Relaxed structures: BeTl2GeTe4

The Be and Ge atoms of BeTl2GeTe4 were arranged in different patterns on the sites that they share. All patterns used one cell of 24 atoms with 6 of these sites, and the atoms and the lattice relaxed.

BeTl2GeTe4 (I-42m), I-42m order with 100% unlike pairs, relaxed in r2SCAN (VASP):
{"group": "I-42m", "cell": {"a": 8.555, "c": 6.67}, "sites": [["Be", "2a", 0, 0, 0], ["Ge", "2b", 0, 0, 0.5], ["Te", "8i", 0.1604, 0.1604, 0.7612], ["Tl", "4c", 0, 0.5, 0]]}

BeTl2GeTe4 (I-42m), I-42m order with 100% unlike pairs, relaxed in PBEsol (Quantum ESPRESSO):
{"group": "I-42m", "cell": {"a": 8.314, "c": 6.535}, "sites": [["Be", "2a", 0, 0, 0], ["Ge", "2b", 0, 0, 0.5], ["Te", "8i", 0.1669, 0.1669, 0.7649], ["Tl", "4c", 0, 0.5, 0]]}

BeTl2GeTe4 (Fmm2), relaxed in PBEsol (Quantum ESPRESSO):
{"group": "Fmm2", "cell": {"a": 11.672, "b": 11.751, "c": 19.61}, "sites": [["Be", "4a", 0, 0, 0.3318], ["Be", "4a", 0, 0, 0.8411], ["Be", "4a", 0, 0, 0.9934], ["Ge", "4a", 0, 0, 0.1644], ["Ge", "4a", 0, 0, 0.4961], ["Ge", "4a", 0, 0, 0.6721], ["Te", "8c", 0, 0.1657, 0.0752], ["Te", "8c", 0, 0.1667, 0.7599], ["Te", "8c", 0, 0.1682, 0.4094], ["Te", "8d", 0.1679, 0, 0.2534], ["Te", "8d", 0.1684, 0, 0.9175], ["Te", "8d", 0.1747, 0, 0.5838], ["Tl", "8b", 0.25, 0.25, 0.1684], ["Tl", "8b", 0.25, 0.25, 0.3348], ["Tl", "8b", 0.25, 0.25, 0.4979]]}

BeTl2GeTe4 (I-42m), I-42m order with 33% unlike pairs, relaxed in r2SCAN (VASP):
{"group": "I-42m", "cell": {"a": 8.506, "c": 19.959}, "sites": [["Be", "2a", 0, 0, 0], ["Be", "4e", 0, 0, 0.1566], ["Ge", "2b", 0, 0, 0.5], ["Ge", "4e", 0, 0, 0.3258], ["Te", "8i", 0.1605, 0.1605, 0.7606], ["Te", "8i", 0.1614, 0.1614, 0.0792], ["Te", "8i", 0.1677, 0.1677, 0.4145], ["Tl", "4c", 0, 0.5, 0], ["Tl", "8h", 0, 0.5, 0.1664]]}

BeTl2GeTe4 (I-42m), I-42m order with 33% unlike pairs, relaxed in PBEsol (Quantum ESPRESSO):
{"group": "I-42m", "cell": {"a": 8.238, "c": 19.719}, "sites": [["Be", "2a", 0, 0, 0], ["Be", "4e", 0, 0, 0.1582], ["Ge", "2b", 0, 0, 0.5], ["Ge", "4e", 0, 0, 0.3271], ["Te", "8i", 0.1658, 0.1658, 0.0792], ["Te", "8i", 0.1668, 0.1668, 0.7619], ["Te", "8i", 0.1771, 0.1771, 0.4144], ["Tl", "4c", 0, 0.5, 0], ["Tl", "8h", 0, 0.5, 0.1665]]}
